Relaxed structures: Hg0.3125Cd0.6875S0.875Se0.125/Zn0.4375Cd0.5625S0.6875Te0.3125 on InP(001)

Each layer is strained to the substrate's lattice, and an alloy is one quasirandom cell.

A superlattice of the two layers (Cd28Hg9S36Se3Te9Zn11), relaxed in r2SCAN:
96
Lattice="8.3226 0 0 0 8.3226 0 0 0 35.23" pbc="T T T"
Cd 8.29 4.269 0.694
Cd 4.114 4.369 0.713
Hg 8.265 8.25 0.793
Cd 4.138 8.181 0.88
S 2.037 4.224 2.163
S 6.208 4.219 2.169
S 2.033 8.308 2.267
S 6.214 8.306 2.306
Hg 2.069 2.145 3.648
Cd 6.222 2.145 3.652
Hg 2.075 6.224 3.732
Hg 6.206 6.212 3.769
S 4.152 2.133 5.142
S 8.295 2.122 5.148
S 4.125 6.222 5.24
Se 8.315 6.232 5.319
Hg 4.108 0.048 6.616
Cd 0.064 0.133 6.698
Cd 4.146 4.144 6.695
Cd 8.319 4.056 6.78
S 2.09 0.024 8.213
Se 6.235 0.019 8.2
S 2.097 4.144 8.186
S 6.209 4.142 8.173
Cd 2.1 6.234 9.632
Cd 2.107 2.095 9.674
Cd 6.229 2.147 9.721
Cd 6.23 6.174 9.681
S 0.018 2.127 11.111
S 0.015 6.185 11.097
S 4.156 6.193 11.144
S 4.157 2.114 11.151
Hg 0.013 8.309 12.506
Cd 4.18 8.319 12.52
Cd 8.32 4.162 12.627
Cd 4.2 4.147 12.663
S 2.108 0.008 13.972
S 6.247 0.04 13.984
S 2.084 4.116 14.056
S 6.277 4.097 14.128
Hg 2.152 6.251 15.434
Hg 2.057 2.032 15.531
Hg 6.227 6.298 15.454
Cd 6.311 1.995 15.598
S 4.177 2.022 16.984
S 4.179 6.243 16.969
Se 0.041 6.372 17.02
S 0.047 1.898 17.119
Cd 0.015 4.124 18.362
Cd 4.23 4.132 18.366
Zn 0.152 8.311 18.517
Cd 4.035 8.286 18.476
S 1.981 8.19 19.979
Te 6.344 8.307 20.018
Te 2.114 4.279 20.137
Te 6.291 4.177 20.227
Cd 1.98 1.887 21.508
Zn 6.423 2.002 21.621
Zn 2.056 6.447 21.584
Zn 6.252 6.332 21.703
S 0.025 6.391 22.867
S 4.143 6.404 22.869
S 8.258 1.935 23.01
Te 4.277 2.001 23.057
Cd 8.305 4.198 24.198
Zn 8.297 8.279 24.263
Zn 4.196 8.142 24.426
Cd 4.209 4.401 24.459
S 2.034 8.292 25.453
S 6.313 8.17 25.576
S 2.012 4.146 25.697
S 6.356 4.275 25.842
Cd 2.046 1.98 27.017
Cd 1.899 6.299 26.998
Zn 6.444 6.324 26.993
Cd 6.286 1.964 27.052
S 4.147 1.975 28.44
Te 4.265 6.297 28.406
S 8.212 6.419 28.503
S 0.025 1.898 28.582
Cd 8.259 4.189 29.74
Cd 4.223 3.994 29.92
Zn 0.069 8.281 29.946
Cd 4.012 0.103 30.17
Te 2.023 4.285 31.548
S 1.868 8.19 31.494
Te 6.369 0.042 31.612
Te 6.302 4.176 31.72
Cd 1.816 1.929 32.962
Zn 2.013 6.411 33.067
Zn 6.432 2.073 33.212
Zn 6.203 6.319 33.202
S 4.084 6.342 34.332
S 8.311 6.297 34.375
Te 4.164 2.048 34.463
S 8.238 2.082 34.617
